Relaxed structures: P31c Si3N4(10-10) on R-3 SbI3(01-12)

3 cells of Si3N4(10-10) on 2 of SbI3(01-12), with [1-210] along [2-1-10]; the film is strained by −3.4% and −4.0% in the plane and +2.4% along its normal. The learned potential PET-MAD placed the film on the substrate, for up to three pairs of terminations. DFT then relaxed up to 6 Å on each side of the interface, with the rest of the substrate held and the rest of the film rigid, and the same atoms of each slab alone.

The interface (48 I, 144 N, 16 Sb and 108 Si atoms), relaxed in r2SCAN+rVV10:
316
Lattice="7.4315 0 0 0 16.2733 0 0 0 56" pbc="T T F"
I 2.566 1.268 7.088
I 2.566 9.405 7.088
I 1.199 5.223 7.166
I 1.199 13.36 7.166
Sb 0.169 7.597 8.109
Sb 0.169 15.734 8.109
I 6.172 2.467 8.918
I 6.172 10.604 8.918
I 5.007 6.396 8.953
I 5.007 14.532 8.953
Sb 3.89 1.032 9.738
Sb 3.89 9.168 9.738
I 2.508 3.516 10.723
I 1.173 7.474 10.709
I 2.508 11.653 10.723
I 1.173 15.611 10.709
I 4.919 0.529 12.604
I 6.195 4.684 12.573
I 4.919 8.666 12.604
I 6.195 12.82 12.573
Sb 3.716 3.129 13.488
Sb 3.716 11.266 13.488
I 2.44 5.783 14.344
I 2.44 13.919 14.344
I 1.276 1.659 14.424
I 1.276 9.795 14.424
Sb 0 4.312 15.279
Sb 0 12.449 15.279
I 4.952 2.758 16.195
I 6.228 6.912 16.164
I 4.952 10.894 16.195
I 6.228 15.049 16.164
I 2.479 8.077 18.041
I 2.479 16.214 18.041
I 1.203 3.923 18.072
I 1.203 12.059 18.072
Sb 0 6.523 18.957
Sb 0 14.66 18.957
I 6.156 1.04 19.812
I 6.156 9.176 19.812
I 4.992 5.052 19.892
I 4.992 13.189 19.892
Sb 3.716 7.706 20.748
Sb 3.716 15.842 20.748
I 2.512 2.169 21.632
I 2.512 10.306 21.632
I 1.237 6.151 21.663
I 1.237 14.288 21.663
I 6.231 3.496 23.375
I 4.983 7.297 23.427
I 6.293 11.38 23.36
I 5.096 15.603 23.484
Sb 3.94 9.922 24.147
Sb 3.901 1.913 24.34
I 1.528 8.723 25.523
I 1.812 0.377 25.679
I 3.363 4.417 26.288
I 5.279 8.002 26.77
I 5.412 12.839 26.797
I 5.806 1.368 27.037
I 7.197 5.068 27.051
I 1.707 12.912 27.489
Sb 1.479 3.366 28.314
Sb 0.691 10.537 28.341
Si 5.209 13.431 29.143
Si 5.294 2.471 29.172
Si 5.221 7.986 29.168
N 4.902 4.111 29.573
N 4.846 15.031 29.58
N 4.843 9.584 29.657
N 2.095 15.607 29.743
N 2.152 4.634 29.796
N 2.106 10.242 29.793
N 4.267 6.812 29.943
N 4.263 1.433 30.002
N 6.83 2.723 30.032
Si 3.701 5.172 30.003
N 6.744 8.136 30.032
Si 3.678 10.694 30.008
N 4.265 12.285 29.993
N 6.717 13.554 30.025
Si 3.607 16.067 30.019
N 7.215 0.062 30.422
N 7.251 10.89 30.381
N 7.296 5.448 30.45
Si 6.207 15.084 30.64
Si 6.245 4.219 30.667
Si 6.209 9.624 30.709
Si 7.075 1.508 31.211
Si 7.075 6.928 31.175
Si 7.051 12.401 31.178
Si 1.403 16.064 31.193
Si 1.446 5.217 31.316
Si 1.534 10.696 31.402
Si 4.242 1.534 31.737
Si 4.233 6.961 31.695
Si 4.233 12.42 31.724
N 3.423 5.432 31.835
N 3.469 0.034 31.917
N 1.149 1.402 31.946
N 1.15 6.844 31.94
N 3.402 10.87 31.871
N 1.114 12.274 31.962
N 5.775 4.251 32.342
N 5.798 6.968 32.349
N 5.783 15.055 32.343
N 5.814 1.569 32.373
N 3.428 2.819 32.411
N 3.427 8.244 32.384
N 5.782 9.679 32.362
N 5.799 12.346 32.361
N 3.425 13.668 32.427
N 1.043 14.955 32.539
N 1.057 4.083 32.578
N 1.046 9.517 32.569
Si 1.832 2.576 32.918
Si 4.17 4.247 32.89
Si 1.831 8.021 32.917
Si 4.17 9.677 32.897
Si 1.818 13.489 32.92
Si 4.181 15.12 32.898
Si 7.05 4.282 33.475
Si 7.051 9.717 33.495
Si 7.054 15.145 33.457
Si 6.072 1.571 34.048
Si 6.066 6.987 34.035
Si 6.069 12.427 34.044
N 6.987 0.209 34.519
N 6.902 2.958 34.532
N 6.988 5.636 34.513
N 6.909 8.37 34.515
N 6.987 11.062 34.521
N 6.916 13.801 34.511
N 2.013 2.317 34.619
N 4.053 4.239 34.625
N 2.014 7.748 34.61
N 4.054 9.656 34.623
N 2.011 13.169 34.612
N 4.064 15.075 34.638
N 4.645 1.459 34.979
N 4.645 6.883 34.979
N 4.645 12.308 34.979
Si 3.537 2.703 35.288
Si 3.537 8.127 35.288
Si 3.537 13.551 35.288
Si 0.719 2.697 35.665
Si 0.719 8.122 35.665
Si 0.719 13.546 35.665
Si 4.433 5.408 35.828
Si 4.433 10.833 35.828
Si 4.433 16.257 35.828
Si 7.253 5.415 36.206
Si 7.253 10.84 36.206
Si 7.253 16.264 36.206
N 0.931 4.173 36.513
N 0.931 9.598 36.513
N 0.931 15.022 36.513
N 0.392 1.49 36.832
N 0.392 6.914 36.832
N 0.392 12.339 36.832
N 5.73 5.04 36.881
N 5.73 10.465 36.881
N 5.73 15.889 36.881
N 3.198 0.237 37.001
N 3.25 2.935 36.983
N 3.198 5.661 37.001
N 3.25 8.36 36.983
N 3.198 11.086 37.001
N 3.25 13.784 36.983
Si 2.334 4.292 37.478
Si 2.334 9.716 37.478
Si 2.334 15.141 37.478
Si 3.32 1.598 38.025
Si 3.32 7.023 38.025
Si 3.32 12.447 38.025
Si 0.479 1.597 38.554
Si 5.541 5.356 38.565
Si 0.479 7.021 38.554
Si 5.541 10.78 38.565
Si 0.479 12.446 38.554
Si 5.541 16.205 38.565
N 4.777 1.436 38.872
N 4.777 6.86 38.872
N 4.777 12.285 38.872
N 7.121 0.208 39.137
N 7.121 5.633 39.137
N 7.121 11.057 39.137
N 2.064 1.597 39.18
N 7.121 2.921 39.228
N 2.066 4.309 39.184
N 2.064 7.022 39.18
N 7.121 8.345 39.228
N 2.066 9.733 39.184
N 2.064 12.446 39.18
N 7.121 13.77 39.228
N 2.066 15.157 39.184
N 4.778 4.149 39.493
N 4.778 9.573 39.493
N 4.778 14.998 39.493
Si 5.541 2.644 39.798
Si 0.481 4.31 39.808
Si 5.541 8.069 39.798
Si 0.481 9.734 39.808
Si 5.541 13.493 39.798
Si 0.481 15.159 39.808
Si 3.32 4.312 40.34
Si 3.32 9.736 40.34
Si 3.32 15.161 40.34
Si 2.334 1.582 40.885
Si 2.334 7.006 40.885
Si 2.334 12.43 40.885
N 3.251 0.225 41.381
N 3.198 2.951 41.363
N 3.251 5.65 41.381
N 3.198 8.375 41.363
N 3.251 11.074 41.381
N 3.198 13.8 41.363
N 5.731 2.328 41.482
N 0.393 4.2 41.531
N 5.731 7.753 41.482
N 0.393 9.624 41.531
N 5.731 13.177 41.482
N 0.393 15.049 41.531
N 0.929 1.459 41.849
N 0.929 6.883 41.849
N 0.929 12.308 41.849
Si 7.253 2.703 42.157
Si 7.253 8.127 42.157
Si 7.253 13.551 42.157
Si 4.434 2.697 42.535
Si 4.434 8.122 42.535
Si 4.434 13.546 42.535
Si 0.718 5.408 42.698
Si 0.718 10.833 42.698
Si 0.718 16.257 42.698
Si 3.537 5.415 43.076
Si 3.537 10.84 43.076
Si 3.537 16.264 43.076
N 4.646 4.173 43.383
N 4.646 9.598 43.383
N 4.646 15.022 43.383
N 4.107 1.49 43.701
N 4.107 6.914 43.701
N 4.107 12.339 43.701
N 6.904 0.246 43.825
N 6.993 2.926 43.843
N 2.014 5.04 43.75
N 6.904 5.671 43.825
N 6.993 8.351 43.843
N 2.014 10.465 43.75
N 6.904 11.095 43.825
N 6.993 13.775 43.843
N 2.014 15.889 43.75
Si 6.075 4.288 44.306
Si 6.075 9.713 44.306
Si 6.075 15.137 44.306
Si 7.056 1.576 44.88
Si 7.056 7 44.88
Si 7.056 12.425 44.88
Si 4.192 1.546 45.435
Si 4.192 6.971 45.435
Si 4.192 12.395 45.435
Si 1.825 5.319 45.461
Si 1.825 10.743 45.461
Si 1.825 16.167 45.461
N 1.031 1.38 45.808
N 1.031 6.804 45.808
N 1.031 12.229 45.808
N 3.437 0.119 45.941
N 3.437 5.543 45.941
N 3.437 10.968 45.941
N 5.79 1.527 46.008
N 5.818 4.277 45.982
N 5.79 6.952 46.008
N 5.818 9.701 45.982
N 5.79 12.376 46.008
N 5.818 15.126 45.982
N 3.483 2.744 46.405
N 1.153 4.117 46.426
N 3.483 8.168 46.405
N 1.153 9.541 46.426
N 3.483 13.593 46.405
N 1.153 14.966 46.426
Si 4.233 4.234 46.563
Si 4.233 9.659 46.563
Si 4.233 15.083 46.563
Si 1.342 2.481 47.153
Si 7.077 4.262 47.15
Si 1.342 7.906 47.153
Si 7.077 9.687 47.15
Si 1.342 13.33 47.153
Si 7.077 15.111 47.15
Si 6.222 1.577 47.686
Si 6.222 7.002 47.686
Si 6.222 12.426 47.686
N 7.205 2.821 47.963
N 7.205 8.245 47.963
N 7.205 13.669 47.963
N 6.71 0.027 48.31
Si 3.542 2.468 48.264
N 6.71 5.452 48.31
Si 3.542 7.892 48.264
N 6.71 10.876 48.31
Si 3.542 13.316 48.264
N 4.183 4.111 48.36
N 4.183 9.535 48.36
N 4.183 14.96 48.36
N 2.082 1.891 48.526
N 2.082 7.316 48.526
N 2.082 12.74 48.526
N 4.843 1.519 48.775
N 4.843 6.943 48.775
N 4.843 12.368 48.775
Si 5.147 5.31 48.928
Si 5.147 10.734 48.928
Si 5.147 16.159 48.928

The strained slab of P31c Si3N4(10-10) alone (144 N and 108 Si atoms), relaxed in r2SCAN+rVV10:
252
Lattice="7.4315 0 0 0 16.2733 0 0 0 33.6" pbc="T T F"
Si 5.132 2.614 7.084
Si 5.132 8.04 7.084
Si 5.132 13.464 7.084
N 4.839 4.24 7.184
N 4.838 9.665 7.184
N 4.838 15.089 7.184
N 2.07 4.631 7.412
N 2.069 10.056 7.412
N 2.069 15.48 7.412
N 4.17 1.407 7.588
N 4.171 6.832 7.588
N 4.17 12.257 7.588
N 6.701 2.75 7.673
Si 3.538 5.192 7.688
N 6.701 8.174 7.674
Si 3.536 10.617 7.688
N 6.701 13.599 7.674
Si 3.536 16.041 7.688
N 7.218 0.123 7.993
N 7.218 5.548 7.993
N 7.218 10.972 7.993
Si 6.226 4.313 8.276
Si 6.226 9.737 8.276
Si 6.226 15.161 8.276
Si 7.084 1.557 8.823
Si 1.362 5.203 8.818
Si 7.084 6.981 8.823
Si 1.361 10.628 8.818
Si 7.084 12.405 8.823
Si 1.361 16.052 8.818
Si 4.239 1.53 9.398
Si 4.239 6.954 9.398
Si 4.239 12.379 9.398
N 3.479 0.031 9.533
N 3.479 5.456 9.533
N 3.479 10.88 9.533
N 1.155 1.403 9.554
N 1.155 6.828 9.554
N 1.155 12.252 9.554
N 5.82 1.563 9.991
N 3.44 2.829 10.029
N 5.79 4.252 9.957
N 5.82 6.988 9.991
N 3.44 8.254 10.029
N 5.79 9.675 9.957
N 5.82 12.412 9.991
N 3.44 13.678 10.029
N 5.79 15.101 9.957
N 1.032 4.091 10.148
N 1.032 9.515 10.148
N 1.031 14.94 10.148
Si 1.828 2.61 10.513
Si 4.19 4.263 10.524
Si 1.828 8.034 10.513
Si 4.19 9.688 10.524
Si 1.828 13.459 10.513
Si 4.191 15.112 10.524
Si 7.061 4.296 11.088
Si 7.061 9.72 11.088
Si 7.061 15.145 11.088
Si 6.082 1.58 11.671
Si 6.082 7.005 11.671
Si 6.082 12.429 11.671
N 6.998 0.217 12.135
N 6.912 2.965 12.144
N 6.997 5.642 12.135
N 6.912 8.39 12.144
N 6.997 11.066 12.135
N 6.912 13.814 12.144
N 2.018 2.341 12.22
N 2.018 7.766 12.22
N 2.018 13.19 12.22
N 4.076 4.233 12.254
N 4.076 9.657 12.254
N 4.076 15.082 12.254
N 4.652 1.464 12.596
N 4.652 6.889 12.596
N 4.652 12.313 12.596
Si 3.544 2.708 12.905
Si 3.544 8.133 12.905
Si 3.544 13.557 12.905
Si 0.726 2.703 13.282
Si 0.726 8.127 13.282
Si 0.726 13.552 13.282
Si 4.441 5.414 13.445
Si 4.441 10.838 13.445
Si 4.441 16.263 13.445
Si 7.26 5.421 13.824
Si 7.26 10.845 13.824
Si 7.26 16.27 13.824
N 0.938 4.179 14.131
N 0.938 9.603 14.131
N 0.938 15.028 14.131
N 0.399 1.495 14.449
N 0.399 6.92 14.449
N 0.399 12.344 14.449
N 5.737 5.046 14.498
N 5.737 10.47 14.498
N 5.737 15.895 14.498
N 3.205 0.243 14.618
N 3.257 2.941 14.6
N 3.205 5.667 14.618
N 3.257 8.365 14.6
N 3.205 11.091 14.618
N 3.257 13.79 14.6
Si 2.342 4.298 15.095
Si 2.342 9.722 15.095
Si 2.342 15.146 15.095
Si 3.327 1.604 15.642
Si 3.327 7.028 15.642
Si 3.327 12.453 15.642
Si 0.486 1.603 16.172
Si 5.548 5.362 16.182
Si 0.486 7.027 16.172
Si 5.548 10.786 16.182
Si 0.486 12.451 16.172
Si 5.548 16.21 16.182
N 4.784 1.442 16.489
N 4.784 6.866 16.489
N 4.784 12.29 16.489
N 7.128 0.214 16.754
N 2.071 1.603 16.797
N 7.128 2.926 16.845
N 2.073 4.314 16.801
N 7.128 5.638 16.754
N 2.071 7.027 16.797
N 7.128 8.351 16.845
N 2.073 9.738 16.801
N 7.128 11.063 16.754
N 2.071 12.452 16.797
N 7.128 13.775 16.845
N 2.073 15.163 16.801
N 4.785 4.154 17.11
N 4.785 9.579 17.11
N 4.785 15.003 17.11
Si 5.548 2.65 17.416
Si 0.488 4.315 17.426
Si 5.548 8.074 17.416
Si 0.488 9.74 17.426
Si 5.548 13.499 17.416
Si 0.488 15.164 17.426
Si 3.327 4.317 17.957
Si 3.327 9.742 17.957
Si 3.327 15.166 17.957
Si 2.341 1.587 18.502
Si 2.341 7.012 18.502
Si 2.341 12.436 18.502
N 3.258 0.231 18.998
N 3.205 2.956 18.981
N 3.258 5.655 18.998
N 3.205 8.381 18.981
N 3.258 11.08 18.998
N 3.205 13.805 18.981
N 5.738 2.334 19.099
N 0.401 4.205 19.148
N 5.738 7.758 19.099
N 0.401 9.63 19.148
N 5.738 13.183 19.099
N 0.401 15.054 19.148
N 0.936 1.464 19.466
N 0.936 6.889 19.466
N 0.936 12.313 19.466
Si 7.26 2.708 19.775
Si 7.26 8.133 19.775
Si 7.26 13.557 19.775
Si 4.441 2.703 20.152
Si 4.441 8.127 20.152
Si 4.441 13.552 20.152
Si 0.725 5.414 20.315
Si 0.725 10.838 20.315
Si 0.725 16.263 20.315
Si 3.544 5.421 20.693
Si 3.544 10.845 20.693
Si 3.544 16.27 20.693
N 4.654 4.179 21
N 4.654 9.603 21
N 4.654 15.028 21
N 4.115 1.495 21.319
N 4.115 6.92 21.319
N 4.115 12.344 21.319
N 6.912 0.252 21.442
N 2.021 5.046 21.368
N 6.912 5.676 21.442
N 2.021 10.47 21.368
N 6.912 11.101 21.442
N 2.021 15.895 21.368
N 7 2.932 21.46
N 7 8.356 21.46
N 7 13.781 21.46
Si 6.083 4.294 21.924
Si 6.083 9.718 21.924
Si 6.083 15.143 21.924
Si 7.063 1.581 22.497
Si 7.063 7.006 22.497
Si 7.063 12.43 22.497
Si 4.2 1.552 23.052
Si 1.832 5.324 23.078
Si 4.2 6.976 23.052
Si 1.832 10.749 23.078
Si 4.2 12.401 23.052
Si 1.832 16.173 23.078
N 1.038 1.386 23.425
N 1.038 6.81 23.425
N 1.038 12.234 23.425
N 3.444 0.125 23.558
N 5.797 1.533 23.625
N 5.825 4.283 23.599
N 3.444 5.549 23.558
N 5.797 6.957 23.625
N 5.825 9.707 23.599
N 3.444 10.973 23.558
N 5.797 12.382 23.625
N 5.825 15.131 23.599
N 3.49 2.75 24.022
N 1.161 4.122 24.043
N 3.49 8.174 24.022
N 1.161 9.547 24.043
N 3.49 13.598 24.022
N 1.161 14.971 24.043
Si 4.24 4.24 24.18
Si 4.24 9.664 24.18
Si 4.24 15.089 24.18
Si 1.349 2.487 24.77
Si 7.085 4.268 24.767
Si 1.349 7.911 24.77
Si 7.085 9.692 24.767
Si 1.349 13.336 24.77
Si 7.085 15.117 24.767
Si 6.229 1.583 25.303
Si 6.229 7.007 25.303
Si 6.229 12.432 25.303
N 7.213 2.826 25.581
N 7.213 8.251 25.581
N 7.213 13.675 25.581
N 6.717 0.033 25.927
Si 3.549 2.473 25.881
N 6.717 5.457 25.927
Si 3.549 7.898 25.881
N 6.717 10.882 25.927
Si 3.549 13.322 25.881
N 4.191 4.116 25.977
N 4.191 9.541 25.977
N 4.191 14.965 25.977
N 2.089 1.897 26.143
N 2.089 7.321 26.143
N 2.089 12.746 26.143
N 4.85 1.524 26.392
N 4.85 6.949 26.392
N 4.85 12.373 26.392
Si 5.154 5.316 26.546
Si 5.154 10.74 26.546
Si 5.154 16.164 26.546

The interface (48 I, 144 N, 16 Sb and 108 Si atoms), relaxed in r2SCAN+rVV10:
316
Lattice="7.4315 0 0 0 16.2733 0 0 0 56" pbc="T T F"
I 2.566 1.268 6.628
I 2.566 9.405 6.628
I 1.199 5.223 6.707
I 1.199 13.36 6.707
Sb 0.169 7.597 7.649
Sb 0.169 15.734 7.649
I 6.172 2.467 8.459
I 5.007 6.396 8.494
I 6.172 10.604 8.459
I 5.007 14.532 8.494
Sb 3.89 1.032 9.279
Sb 3.89 9.168 9.279
I 2.508 3.516 10.263
I 1.173 7.474 10.25
I 2.508 11.653 10.263
I 1.173 15.611 10.25
I 4.919 0.529 12.145
I 6.195 4.684 12.114
I 4.919 8.666 12.145
I 6.195 12.82 12.114
Sb 3.716 3.129 13.029
Sb 3.716 11.266 13.029
I 2.44 5.783 13.885
I 2.44 13.919 13.885
I 1.276 1.659 13.965
I 1.276 9.795 13.965
Sb 0 4.312 14.82
Sb 0 12.449 14.82
I 4.952 2.758 15.736
I 6.228 6.912 15.705
I 4.952 10.894 15.736
I 6.228 15.049 15.705
I 1.203 3.923 17.613
I 2.479 8.077 17.582
I 1.203 12.059 17.613
I 2.479 16.214 17.582
Sb 0 6.523 18.497
Sb 0 14.66 18.497
I 6.156 1.04 19.353
I 4.992 5.052 19.433
I 6.156 9.176 19.353
I 4.992 13.189 19.433
Sb 3.716 7.706 20.288
Sb 3.716 15.842 20.288
I 2.512 2.169 21.173
I 1.237 6.151 21.204
I 2.512 10.306 21.173
I 1.237 14.288 21.204
I 4.777 7.178 22.992
I 6.694 3.359 23.158
I 4.996 15.554 23.181
I 5.727 11.344 23.803
Sb 4.381 1.979 24.008
Sb 3.182 9.616 24.052
I 0.724 8.076 24.553
I 3.16 4.697 25.499
I 1.962 11.919 25.508
I 1.81 0.811 25.847
Sb 0.816 3.357 26.314
I 5.575 1.329 26.52
Sb 6.776 10.32 26.484
I 4.298 8.448 26.574
I 6.05 13.041 27.317
I 0.336 6.592 28.033
N 1.324 9.517 28.5
N 1.3 3.545 28.576
N 1.561 14.415 28.626
N 5.95 4.15 28.66
N 6.149 9.823 28.693
N 6.436 15.643 28.965
N 3.479 5.701 29.146
N 3.607 11.279 29.133
N 3.578 0.356 29.169
Si 7.394 8.864 29.239
Si 7.4 14.319 29.181
Si 7.188 3.344 29.315
Si 1.956 4.961 29.341
Si 2.216 10.42 29.475
Si 2.284 15.592 29.464
Si 4.809 4.661 29.768
Si 4.923 10.186 29.768
Si 5.039 15.694 29.815
Si 3.857 1.651 30.437
Si 3.918 7.054 30.357
Si 3.978 12.547 30.392
N 4.682 8.631 30.634
N 4.72 14.105 30.624
N 4.555 3.223 30.769
N 7.362 13.597 30.828
N 7.252 2.736 30.902
N 5.105 5.945 30.933
N 7.363 8.309 30.883
N 1.811 4.588 31.04
N 5.133 11.399 30.991
N 5.045 0.607 31.061
N 2.041 10.005 31.122
N 1.982 15.407 31.131
N 2.502 7.187 31.343
N 2.428 1.755 31.374
N 2.563 12.623 31.389
Si 1.42 13.87 31.639
Si 1.354 3.035 31.652
Si 1.451 8.491 31.672
Si 5.96 8.44 31.914
Si 6.001 13.848 31.885
Si 5.872 2.983 31.955
Si 2.249 5.736 32.243
Si 2.272 0.316 32.294
Si 2.332 11.189 32.297
Si 5.162 5.731 32.612
Si 5.168 0.296 32.688
Si 5.206 11.163 32.655
N 6.182 4.418 32.907
N 6.214 9.841 32.926
N 6.217 15.268 32.892
N 5.709 1.831 33.236
N 5.715 7.258 33.185
N 5.742 12.697 33.198
N 1.11 3.251 33.347
N 3.591 5.397 33.25
N 3.648 10.813 33.29
N 1.121 14.084 33.341
N 3.604 16.233 33.293
N 1.033 0.55 33.431
N 1.022 5.982 33.406
N 1.149 8.674 33.359
N 1.065 11.397 33.418
Si 0.165 4.586 33.854
Si 0.199 10.008 33.862
Si 0.185 15.422 33.857
Si 1.173 1.93 34.417
Si 1.177 7.348 34.414
Si 1.176 12.778 34.414
Si 5.772 1.943 34.941
Si 5.772 7.367 34.941
Si 5.772 12.792 34.941
Si 3.402 0.277 34.952
Si 3.402 5.702 34.952
Si 3.402 11.126 34.952
N 2.638 1.782 35.259
N 2.638 7.206 35.259
N 2.638 12.63 35.259
N 4.982 0.554 35.523
N 4.982 5.978 35.523
N 4.982 11.403 35.523
N 7.357 1.943 35.566
N 4.982 3.266 35.614
N 7.359 4.654 35.57
N 7.357 7.368 35.566
N 4.982 8.691 35.614
N 7.359 10.079 35.57
N 7.357 12.792 35.566
N 4.982 14.115 35.614
N 7.359 15.503 35.57
N 2.639 4.494 35.88
N 2.639 9.919 35.88
N 2.639 15.343 35.88
Si 3.402 2.99 36.185
Si 5.774 4.656 36.195
Si 3.402 8.414 36.185
Si 5.774 10.08 36.195
Si 3.402 13.839 36.185
Si 5.774 15.504 36.195
Si 1.181 4.658 36.726
Si 1.181 10.082 36.726
Si 1.181 15.506 36.726
Si 0.196 1.927 37.272
Si 0.196 7.352 37.272
Si 0.196 12.776 37.272
N 1.059 3.297 37.75
N 1.059 8.721 37.75
N 1.059 14.146 37.75
N 1.112 0.571 37.767
N 1.112 5.996 37.767
N 1.112 11.42 37.767
N 3.592 2.674 37.868
N 5.686 4.545 37.917
N 3.592 8.098 37.868
N 5.686 9.97 37.917
N 3.592 13.523 37.868
N 5.686 15.394 37.917
N 6.222 1.805 38.235
N 6.222 7.229 38.235
N 6.222 12.653 38.235
Si 5.114 3.048 38.544
Si 5.114 8.473 38.544
Si 5.114 13.897 38.544
Si 2.296 3.043 38.921
Si 2.296 8.467 38.921
Si 2.296 13.892 38.921
Si 6.01 0.33 39.084
Si 6.01 5.754 39.084
Si 6.01 11.179 39.084
Si 1.398 0.337 39.463
Si 1.398 5.761 39.463
Si 1.398 11.185 39.463
N 2.508 4.519 39.769
N 2.508 9.944 39.769
N 2.508 15.368 39.769
N 1.969 1.836 40.088
N 7.307 5.386 40.137
N 1.969 7.26 40.088
N 7.307 10.81 40.137
N 1.969 12.684 40.088
N 7.307 16.235 40.137
N 4.827 3.281 40.239
N 4.827 8.705 40.239
N 4.827 14.13 40.239
N 4.775 0.583 40.257
N 4.775 6.007 40.257
N 4.775 11.432 40.257
Si 3.912 4.638 40.734
Si 3.912 10.062 40.734
Si 3.912 15.487 40.734
Si 4.897 1.944 41.281
Si 4.897 7.368 41.281
Si 4.897 12.793 41.281
Si 7.118 0.277 41.821
Si 2.056 1.943 41.811
Si 7.118 5.702 41.821
Si 2.056 7.367 41.811
Si 7.118 11.126 41.821
Si 2.056 12.792 41.811
N 6.354 1.782 42.129
N 6.354 7.206 42.129
N 6.354 12.63 42.129
N 1.266 0.554 42.393
N 3.641 1.943 42.436
N 3.643 4.654 42.44
N 1.266 5.978 42.393
N 3.641 7.368 42.436
N 3.643 10.079 42.44
N 1.266 11.403 42.393
N 3.641 12.792 42.436
N 3.643 15.503 42.44
N 1.267 3.266 42.484
N 1.267 8.691 42.484
N 1.267 14.115 42.484
N 6.355 4.494 42.749
N 6.355 9.919 42.749
N 6.355 15.343 42.749
Si 7.118 2.99 43.054
Si 2.058 4.656 43.065
Si 7.118 8.414 43.054
Si 2.058 10.08 43.065
Si 7.118 13.839 43.054
Si 2.058 15.504 43.065
Si 4.897 4.658 43.596
Si 4.897 10.082 43.596
Si 4.897 15.506 43.596
Si 3.892 1.88 44.147
Si 3.892 7.304 44.147
Si 3.892 12.729 44.147
N 4.756 3.273 44.577
N 4.756 8.697 44.577
N 4.756 14.121 44.577
N 4.836 0.546 44.653
N 7.338 2.671 44.72
N 4.836 5.971 44.653
N 7.338 8.096 44.72
N 4.836 11.395 44.653
N 7.338 13.52 44.72
N 2.006 4.56 44.801
N 2.006 9.984 44.801
N 2.006 15.409 44.801
N 2.492 1.717 45.105
N 2.492 7.141 45.105
N 2.492 12.566 45.105
Si 1.465 3.028 45.355
Si 1.465 8.452 45.355
Si 1.465 13.877 45.355
Si 6.007 3.05 45.704
Si 6.007 8.474 45.704
Si 6.007 13.899 45.704
Si 2.227 0.297 46.1
Si 2.227 5.722 46.1
Si 2.227 11.146 46.1
Si 5.126 0.332 46.345
Si 5.126 5.757 46.345
Si 5.126 11.181 46.345
N 6.232 4.489 46.598
N 6.232 9.914 46.598
N 6.232 15.338 46.598
N 5.672 1.878 46.873
N 5.672 7.302 46.873
N 5.672 12.727 46.873
N 1.382 3.282 47.011
N 1.382 8.707 47.011
N 1.382 14.131 47.011
N 3.614 0.092 47.148
N 3.614 5.517 47.148
N 3.614 10.941 47.148
N 0.933 0.531 47.343
N 0.933 5.956 47.343
N 0.933 11.38 47.343
Si 0.198 4.384 47.594
Si 0.198 9.808 47.594
Si 0.198 15.233 47.594
Si 1.245 2.063 48.244
Si 1.245 7.488 48.244
Si 1.245 12.912 48.244
Si 5.978 2.071 48.537
Si 5.978 7.496 48.537
Si 5.978 12.92 48.537
Si 3.68 0.85 48.727
Si 3.68 6.274 48.727
Si 3.68 11.698 48.727
N 7.271 3.086 48.863
N 7.271 8.511 48.863
N 7.271 13.935 48.863
N 2.483 1.782 49.287
N 2.483 7.206 49.287
N 2.483 12.631 49.287
N 5.219 0.915 49.379
N 5.219 6.339 49.379
N 5.219 11.763 49.379
